Relaxed structures: I4/mmm NbPd3(101) on I4/mcm Ta2Si(101)

4 cells of NbPd3(101) on 3 of Ta2Si(101), with [010] along [10-1]; the film is strained by +3.8% and +2.1% in the plane and −2.2% along its normal. The learned potential PET-MAD placed the film on the substrate, for up to three pairs of terminations. DFT then relaxed up to 6 Å on each side of the interface, with the rest of the substrate held and the rest of the film rigid, and the same atoms of each slab alone.

The interface (16 Nb, 48 Pd, 18 Si and 36 Ta atoms), relaxed in r2SCAN+rVV10:
118
Lattice="6.2922 4.8667 0 -8.7922 4.8667 0 0 0 38.4" pbc="T T F"
Si 0.521 0.438 7.123
Si -3.243 5.304 7.123
Si 1.785 5.304 7.123
Ta -5.817 4.57 7.204
Ta -0.788 4.57 7.204
Ta 4.24 4.57 7.204
Ta -3.135 2.671 7.763
Ta 1.893 2.671 7.763
Ta -1.871 7.538 7.763
Ta -0.689 2.1 8.906
Ta -4.453 6.966 8.906
Ta 0.575 6.966 8.906
Si -4.362 4.367 9.284
Si 0.666 4.367 9.284
Si -3.098 9.234 9.284
Ta -6.905 5.046 9.595
Ta -1.877 5.046 9.595
Ta 3.151 5.046 9.595
Ta -3.137 2.678 10.841
Ta 1.891 2.678 10.841
Ta -1.873 7.544 10.841
Si -5.644 3.393 11.194
Si -0.616 3.393 11.194
Si -4.38 8.26 11.194
Ta -0.561 0.783 11.564
Ta -4.325 5.65 11.564
Ta 0.703 5.65 11.564
Ta -1.868 5.037 12.798
Ta 3.166 5.04 12.838
Ta -6.894 5.051 12.826
Si -0.6 7.316 13.14
Si -1.855 2.423 13.157
Si -5.62 7.302 13.164
Ta -4.373 3.12 13.485
Ta 0.659 3.096 13.482
Ta -3.116 8.007 13.475
Ta 0.665 5.661 14.724
Ta -0.578 0.786 14.809
Ta -4.379 5.649 14.776
Si 3.188 6.34 15.142
Si -1.872 6.359 15.06
Si -6.865 6.336 15.154
Ta -1.836 3.762 15.416
Ta -0.493 8.602 15.44
Ta 3.225 3.719 15.45
Ta 0.582 3.132 16.688
Ta -3.085 7.997 16.717
Ta -4.372 3.086 16.809
Si -3.133 5.365 17.026
Si 1.932 5.364 17.022
Si -8.067 5.361 17.109
Ta -0.591 6.068 17.257
Ta -1.83 1.042 17.433
Ta -5.583 6.26 17.483
Nb -1.657 3.632 18.347
Nb -6.618 3.782 18.639
Nb 1.296 4.099 19.132
Nb -3.042 6.695 19.169
Pd 0.484 1.513 19.253
Pd 4.007 3.838 19.275
Pd -4.072 4.253 19.334
Pd 2.513 6.43 19.494
Pd -0.471 6.22 19.881
Pd -5.63 6.157 20.316
Pd -2.222 8.735 20.516
Pd -0.895 3.567 20.733
Pd -1.509 0.91 21.209
Pd -5.746 3.354 21.267
Pd -2.656 5.562 21.393
Pd 1.795 3.266 21.455
Nb -3.174 2.909 22.015
Nb -4.313 7.884 22.101
Nb -7.409 5.505 22.211
Nb 0.188 5.454 22.286
Pd -4.753 5.199 22.972
Pd 2.835 5.184 22.983
Pd -1.54 7.54 22.971
Pd -0.281 2.621 23.105
Pd 5.537 4.85 23.788
Pd 2.449 2.47 23.923
Pd -1.979 4.827 23.868
Pd 1.196 7.367 23.864
Pd -2.398 2.167 24.693
Pd -6.794 4.6 24.693
Pd 0.748 4.6 24.693
Pd -3.648 7.033 24.693
Nb 0.32 1.905 25.557
Nb -4.076 4.339 25.557
Nb 3.466 4.339 25.557
Nb -0.93 6.772 25.557
Pd -1.361 4.076 26.424
Pd -5.757 6.51 26.424
Pd 1.785 6.509 26.424
Pd -2.611 8.943 26.424
Pd -1.775 1.359 27.244
Pd -6.171 3.792 27.244
Pd 1.371 3.792 27.244
Pd -3.025 6.226 27.244
Pd 0.934 1.109 28.063
Pd -3.462 3.542 28.063
Pd 4.08 3.542 28.063
Pd -0.316 5.975 28.063
Nb -0.722 3.25 29.039
Nb -5.119 5.683 29.039
Nb 2.424 5.683 29.039
Nb -1.973 8.117 29.039
Pd 2.033 2.94 29.769
Pd -2.364 5.373 29.769
Pd 5.179 5.373 29.769
Pd 0.782 7.806 29.769
Pd -2.795 2.683 30.613
Pd -7.192 5.117 30.613
Pd 0.351 5.117 30.613
Pd -4.045 7.55 30.613
Pd -0.102 2.447 31.331
Pd -4.498 4.88 31.331
Pd 3.044 4.88 31.331
Pd -1.352 7.313 31.331

The strained slab of I4/mmm NbPd3(101) alone (16 Nb and 48 Pd atoms), relaxed in r2SCAN+rVV10:
64
Lattice="6.2922 4.8667 0 -8.7922 4.8667 0 0 0 25.6" pbc="T T F"
Nb -1.916 1.637 6.654
Nb -6.313 4.072 6.654
Nb 1.23 4.07 6.654
Nb -3.166 6.504 6.654
Pd 0.724 1.486 7.141
Pd -3.673 3.92 7.141
Pd 3.87 3.919 7.141
Pd -0.526 6.353 7.141
Pd -0.962 3.664 8.04
Pd -5.357 6.096 8.041
Pd 2.185 6.096 8.04
Pd -2.211 8.529 8.041
Pd -1.322 0.879 8.952
Pd -5.718 3.313 8.952
Pd 1.824 3.313 8.952
Pd -2.572 5.746 8.952
Nb -2.986 3.027 9.789
Nb -7.382 5.46 9.789
Nb 0.16 5.461 9.789
Nb -4.236 7.894 9.789
Pd -0.244 2.738 10.627
Pd -4.64 5.171 10.627
Pd 2.902 5.171 10.627
Pd -1.494 7.604 10.627
Pd 2.487 2.462 11.472
Pd -1.909 4.895 11.473
Pd 5.633 4.896 11.472
Pd 1.237 7.329 11.472
Pd -2.332 2.192 12.304
Pd -6.728 4.625 12.304
Pd 0.814 4.625 12.304
Pd -3.582 7.058 12.304
Nb 0.386 1.93 13.169
Nb -4.01 4.364 13.169
Nb 3.532 4.364 13.169
Nb -0.864 6.797 13.169
Pd -1.295 4.101 14.035
Pd -5.691 6.534 14.035
Pd 1.852 6.534 14.035
Pd -2.545 8.968 14.035
Pd -1.708 1.384 14.856
Pd -6.105 3.817 14.856
Pd 1.438 3.817 14.856
Pd -2.959 6.251 14.856
Pd 1 1.134 15.674
Pd -3.396 3.567 15.674
Pd 4.146 3.567 15.674
Pd -0.25 6 15.674
Nb -0.656 3.275 16.65
Nb -5.052 5.708 16.65
Nb 2.49 5.708 16.65
Nb -1.906 8.142 16.65
Pd 2.099 2.965 17.381
Pd -2.297 5.398 17.381
Pd 5.245 5.398 17.381
Pd 0.849 7.831 17.381
Pd -2.729 2.708 18.225
Pd -7.125 5.142 18.225
Pd 0.417 5.142 18.225
Pd -3.979 7.575 18.225
Pd -0.036 2.472 18.942
Pd -4.432 4.905 18.942
Pd 3.111 4.905 18.942
Pd -1.286 7.338 18.942

The interface (16 Nb, 48 Pd, 18 Si and 36 Ta atoms), relaxed in r2SCAN+rVV10:
118
Lattice="6.2922 4.8667 0 -8.7922 4.8667 0 0 0 38.4" pbc="T T F"
Si 0.521 0.438 7.142
Si -3.243 5.304 7.142
Si 1.785 5.304 7.142
Ta -5.817 4.57 7.222
Ta -0.788 4.57 7.222
Ta 4.24 4.57 7.222
Ta -3.135 2.671 7.781
Ta 1.893 2.671 7.781
Ta -1.871 7.538 7.781
Ta -0.689 2.1 8.924
Ta -4.453 6.966 8.924
Ta 0.575 6.966 8.924
Si -4.362 4.367 9.302
Si 0.666 4.367 9.302
Si -3.098 9.234 9.302
Ta -6.905 5.046 9.613
Ta -1.877 5.046 9.613
Ta 3.151 5.046 9.613
Ta -3.137 2.678 10.859
Ta 1.891 2.678 10.859
Ta -1.873 7.544 10.859
Si -5.644 3.393 11.212
Si -0.616 3.393 11.212
Si -4.38 8.26 11.212
Ta -0.561 0.783 11.582
Ta -4.325 5.65 11.582
Ta 0.703 5.65 11.582
Ta -6.903 5.049 12.828
Ta 3.161 5.044 12.828
Ta -1.87 5.052 12.845
Si -1.855 2.441 13.17
Si -5.622 7.296 13.177
Si -0.598 7.297 13.158
Ta -4.362 3.129 13.494
Ta 0.658 3.145 13.498
Ta -3.115 7.977 13.508
Ta -0.608 0.796 14.799
Ta -4.371 5.651 14.847
Ta 0.662 5.668 14.801
Si 1.882 1.487 15.112
Si 3.16 6.313 15.104
Si -1.856 6.341 15.17
Ta -1.851 3.72 15.447
Ta 3.246 3.725 15.449
Ta -0.573 8.612 15.384
Ta 0.59 3.175 16.64
Ta -4.388 3.073 16.652
Ta -3.141 7.935 16.8
Si -8.143 5.33 17.075
Si 1.972 5.355 17.143
Si -3.055 5.336 17.195
Ta -1.838 1.368 17.348
Ta -5.575 6.193 17.307
Ta -0.52 5.915 17.43
Pd -0.541 8.431 18.161
Pd 3.379 3.885 18.469
Pd 0.428 1.997 18.909
Nb -1.648 3.825 18.937
Pd -4.367 4.399 18.955
Nb 1.68 6.639 19.449
Nb -2.696 9.214 19.502
Pd -3.23 6.722 19.605
Nb -5.967 6.522 19.971
Pd -1.957 1.425 20.256
Pd 1.304 3.996 20.349
Pd -0.691 5.966 20.503
Pd -6.301 3.891 20.672
Pd 4.02 3.672 21.182
Pd -3.501 3.618 21.284
Pd 0.675 1.153 21.422
Pd -0.849 3.41 21.929
Pd 2.331 5.784 22.036
Pd -2.146 8.039 22.012
Pd -5.023 5.765 22.136
Nb 1.941 3.081 22.893
Nb -2.387 5.46 22.87
Nb 0.713 7.791 22.947
Nb 5.017 5.439 22.977
Pd 0.268 5.163 23.688
Pd -2.837 2.723 23.767
Pd -7.206 5.089 23.761
Pd -4.121 7.625 23.784
Pd -0.127 2.441 24.59
Pd -4.523 4.874 24.59
Pd 3.019 4.874 24.59
Pd -1.377 7.308 24.59
Pd 2.585 2.185 25.436
Pd -1.811 4.618 25.436
Pd 5.731 4.618 25.436
Pd 1.335 7.052 25.436
Nb -2.239 1.924 26.3
Nb -6.636 4.357 26.3
Nb 0.907 4.357 26.3
Nb -3.489 6.79 26.3
Pd 0.516 1.612 27.163
Pd -3.88 4.045 27.163
Pd 3.662 4.045 27.163
Pd -0.734 6.479 27.163
Pd -1.172 3.79 27.97
Pd -5.568 6.223 27.97
Pd 1.974 6.223 27.97
Pd -2.422 8.657 27.97
Pd -1.613 1.113 28.792
Pd -6.009 3.546 28.792
Pd 1.533 3.546 28.792
Pd -2.863 5.979 28.792
Nb -3.252 3.241 29.736
Nb -7.648 5.674 29.736
Nb -0.106 5.674 29.736
Nb -4.502 8.107 29.736
Pd -0.547 2.984 30.489
Pd -4.943 5.417 30.489
Pd 2.599 5.417 30.489
Pd -1.797 7.851 30.489
Pd 2.212 2.668 31.287
Pd -2.184 5.101 31.287
Pd 5.358 5.101 31.287
Pd 0.962 7.534 31.287

The strained slab of I4/mmm NbPd3(101) alone (16 Nb and 48 Pd atoms), relaxed in r2SCAN+rVV10:
64
Lattice="6.2922 4.8667 0 -8.7922 4.8667 0 0 0 25.6" pbc="T T F"
Pd 0.379 1.77 6.527
Pd -4.018 4.204 6.527
Pd 3.523 4.208 6.528
Pd -0.873 6.64 6.528
Nb -1.413 4.084 7.451
Nb -5.809 6.517 7.451
Nb 1.734 6.516 7.45
Nb -2.662 8.949 7.45
Pd -1.871 1.442 8.049
Pd -6.267 3.875 8.049
Pd 1.274 3.874 8.049
Pd -3.122 6.308 8.049
Pd 0.88 1.124 9.046
Pd -3.516 3.557 9.046
Pd 4.027 3.557 9.045
Pd -0.369 5.99 9.045
Pd -0.776 3.269 9.847
Pd -5.172 5.702 9.847
Pd 2.371 5.702 9.847
Pd -2.026 8.136 9.847
Nb 1.966 2.987 10.732
Nb -2.43 5.42 10.732
Nb 5.112 5.42 10.732
Nb 0.716 7.854 10.732
Pd -2.829 2.681 11.569
Pd -7.225 5.114 11.569
Pd 0.317 5.114 11.569
Pd -4.079 7.548 11.569
Pd -0.101 2.411 12.394
Pd -4.497 4.845 12.394
Pd 3.045 4.845 12.394
Pd -1.351 7.278 12.394
Pd 2.61 2.155 13.239
Pd -1.786 4.589 13.239
Pd 5.756 4.589 13.239
Pd 1.36 7.022 13.239
Nb -2.214 1.894 14.104
Nb -6.61 4.328 14.104
Nb 0.932 4.328 14.104
Nb -3.464 6.761 14.104
Pd 0.541 1.583 14.967
Pd -3.855 4.016 14.967
Pd 3.688 4.016 14.967
Pd -0.709 6.449 14.967
Pd -1.146 3.761 15.774
Pd -5.542 6.194 15.774
Pd 2 6.194 15.774
Pd -2.396 8.627 15.774
Pd -1.587 1.083 16.596
Pd -5.983 3.516 16.596
Pd 1.559 3.516 16.596
Pd -2.837 5.95 16.596
Nb -3.227 3.211 17.54
Nb -7.623 5.645 17.54
Nb -0.081 5.645 17.54
Nb -4.477 8.078 17.54
Pd -0.522 2.954 18.293
Pd -4.918 5.388 18.293
Pd 2.624 5.388 18.293
Pd -1.772 7.821 18.293
Pd 2.238 2.638 19.091
Pd -2.158 5.071 19.091
Pd 5.384 5.071 19.091
Pd 0.988 7.505 19.091

The interface (16 Nb, 48 Pd, 18 Si and 36 Ta atoms), relaxed in r2SCAN+rVV10:
118
Lattice="6.2922 4.8667 0 -8.7922 4.8667 0 0 0 38.4" pbc="T T F"
Si 0.521 0.438 7.156
Ta -5.817 4.57 7.237
Ta -0.788 4.57 7.237
Ta 4.24 4.57 7.237
Si -3.243 5.304 7.156
Si 1.785 5.304 7.156
Ta -3.135 2.671 7.795
Ta 1.893 2.671 7.795
Ta -1.871 7.538 7.795
Ta -0.689 2.1 8.939
Ta -4.453 6.966 8.939
Ta 0.575 6.966 8.939
Si -4.362 4.367 9.316
Si 0.666 4.367 9.316
Si -3.098 9.234 9.316
Ta -6.905 5.046 9.627
Ta -1.877 5.046 9.627
Ta 3.151 5.046 9.627
Ta -3.137 2.678 10.873
Ta 1.891 2.678 10.873
Ta -1.873 7.544 10.873
Si -5.644 3.393 11.226
Si -0.616 3.393 11.226
Si -4.38 8.26 11.226
Ta -0.561 0.783 11.596
Ta -4.325 5.65 11.596
Ta 0.703 5.65 11.596
Ta -1.876 5.031 12.837
Ta 3.17 5.043 12.856
Ta -6.895 5.062 12.855
Si -1.842 2.425 13.2
Si -5.608 7.299 13.206
Si -0.599 7.294 13.152
Ta -4.36 3.134 13.512
Ta 0.666 3.117 13.528
Ta -3.103 8.005 13.508
Ta 0.693 5.664 14.769
Ta -0.562 0.8 14.882
Ta -4.338 5.654 14.874
Si -1.847 6.332 15.1
Si 3.196 6.343 15.147
Si 1.935 1.496 15.184
Ta -0.556 8.616 15.353
Ta -1.798 3.747 15.458
Ta 3.246 3.741 15.469
Ta -4.365 3.163 16.661
Ta -3.098 7.907 16.682
Ta 0.629 3.126 16.779
Si 1.95 5.332 17.071
Si -8.051 5.414 17.189
Si -3.105 5.406 17.328
Ta -0.509 6.105 17.266
Ta -1.812 1.267 17.43
Ta -5.53 6.371 17.467
Pd -6.571 3.794 18.079
Pd -1.7 3.83 18.426
Pd 3.107 3.869 18.672
Pd 1.969 6.592 19.001
Pd -2.933 9.074 18.969
Pd 0.243 2.045 19.329
Pd -4.324 4.53 19.395
Pd -1.278 6.814 19.604
Nb 0.461 4.67 20.084
Nb -3.903 7.014 20.23
Nb -6.998 4.822 20.43
Nb -2.358 2.291 20.51
Pd 2.309 2.568 21.01
Pd -2.183 4.919 21.164
Pd 0.863 7.551 21.211
Pd 5.338 5.121 21.331
Pd 2.554 5.25 21.794
Pd -0.319 2.893 22.028
Pd -4.848 5.27 22.051
Pd -1.808 7.741 22.059
Pd -0.074 5.559 22.798
Pd -4.505 7.985 22.816
Pd -3.231 3.107 22.874
Pd -7.566 5.6 22.884
Nb -1.611 0.993 23.744
Nb -5.984 3.401 23.713
Nb 1.649 3.467 23.673
Nb -2.803 5.86 23.699
Pd -1.168 3.726 24.56
Pd -5.564 6.159 24.56
Pd 1.978 6.159 24.56
Pd -2.418 8.593 24.56
Pd 0.518 1.545 25.407
Pd -3.878 3.979 25.407
Pd 3.665 3.979 25.407
Pd -0.732 6.412 25.407
Pd -2.194 1.801 26.252
Pd -6.59 4.234 26.252
Pd 0.952 4.234 26.252
Pd -3.444 6.667 26.252
Nb 2.595 2.111 27.066
Nb -1.801 4.544 27.066
Nb 5.741 4.544 27.066
Nb 1.345 6.977 27.066
Pd -0.119 2.369 27.968
Pd -4.515 4.802 27.968
Pd 3.027 4.802 27.968
Pd -1.369 7.235 27.968
Pd -2.848 2.642 28.77
Pd -7.244 5.075 28.77
Pd 0.298 5.075 28.77
Pd -4.098 7.509 28.77
Pd 1.932 2.964 29.764
Pd -2.464 5.397 29.764
Pd 5.079 5.397 29.764
Pd 0.682 7.83 29.764
Nb -0.795 3.242 30.357
Nb -5.191 5.676 30.357
Nb 2.351 5.676 30.357
Nb -2.045 8.109 30.357
Pd 1.044 0.858 31.297
Pd -3.352 3.291 31.297
Pd 4.19 3.291 31.297
Pd -0.206 5.724 31.297

The strained slab of I4/mmm NbPd3(101) alone (16 Nb and 48 Pd atoms), relaxed in r2SCAN+rVV10:
64
Lattice="6.2922 4.8667 0 -8.7922 4.8667 0 0 0 25.6" pbc="T T F"
Pd -0.44 4.28 6.518
Pd -4.836 6.714 6.516
Pd 2.707 6.714 6.516
Pd -1.691 9.146 6.517
Pd 1.189 2.192 7.301
Pd -3.209 4.626 7.302
Pd 4.333 4.626 7.302
Pd -0.062 7.059 7.301
Nb -1.531 2.456 8.075
Nb -5.927 4.891 8.075
Nb 1.615 4.89 8.075
Nb -2.781 7.323 8.076
Pd 0.125 0.304 8.997
Pd -4.27 2.736 8.997
Pd 3.272 2.736 8.997
Pd -1.125 5.171 8.997
Pd 0.58 2.966 9.825
Pd -3.817 5.399 9.825
Pd 3.726 5.399 9.825
Pd -0.67 7.833 9.825
Pd -2.141 3.233 10.623
Pd -6.537 5.667 10.623
Pd 1.005 5.667 10.623
Pd -3.391 8.1 10.623
Nb -0.504 1.111 11.492
Nb -4.9 3.544 11.492
Nb 2.642 3.544 11.492
Nb -1.754 5.978 11.492
Pd -0.101 3.84 12.352
Pd -4.497 6.273 12.352
Pd 3.045 6.273 12.352
Pd -1.351 8.707 12.352
Pd 1.586 1.66 13.199
Pd -2.81 4.093 13.199
Pd 4.732 4.093 13.199
Pd 0.336 6.526 13.199
Pd -1.126 1.915 14.044
Pd -5.522 4.348 14.044
Pd 2.02 4.348 14.044
Pd -2.376 6.782 14.044
Nb -3.88 2.225 14.857
Nb -8.276 4.658 14.857
Nb -0.734 4.658 14.857
Nb -5.13 7.091 14.857
Pd 0.949 2.483 15.76
Pd -3.447 4.916 15.76
Pd 4.095 4.916 15.76
Pd -0.301 7.349 15.76
Pd -1.78 2.756 16.562
Pd -6.176 5.189 16.562
Pd 1.366 5.189 16.562
Pd -3.03 7.623 16.562
Pd -0.146 0.644 17.556
Pd -4.542 3.078 17.556
Pd 3 3.078 17.556
Pd -1.396 5.511 17.556
Nb 0.272 3.356 18.149
Nb -4.124 5.79 18.149
Nb 3.418 5.79 18.149
Nb -0.978 8.223 18.149
Pd -2.285 3.405 19.09
Pd -6.681 5.838 19.09
Pd 0.861 5.838 19.09
Pd -3.535 8.272 19.09
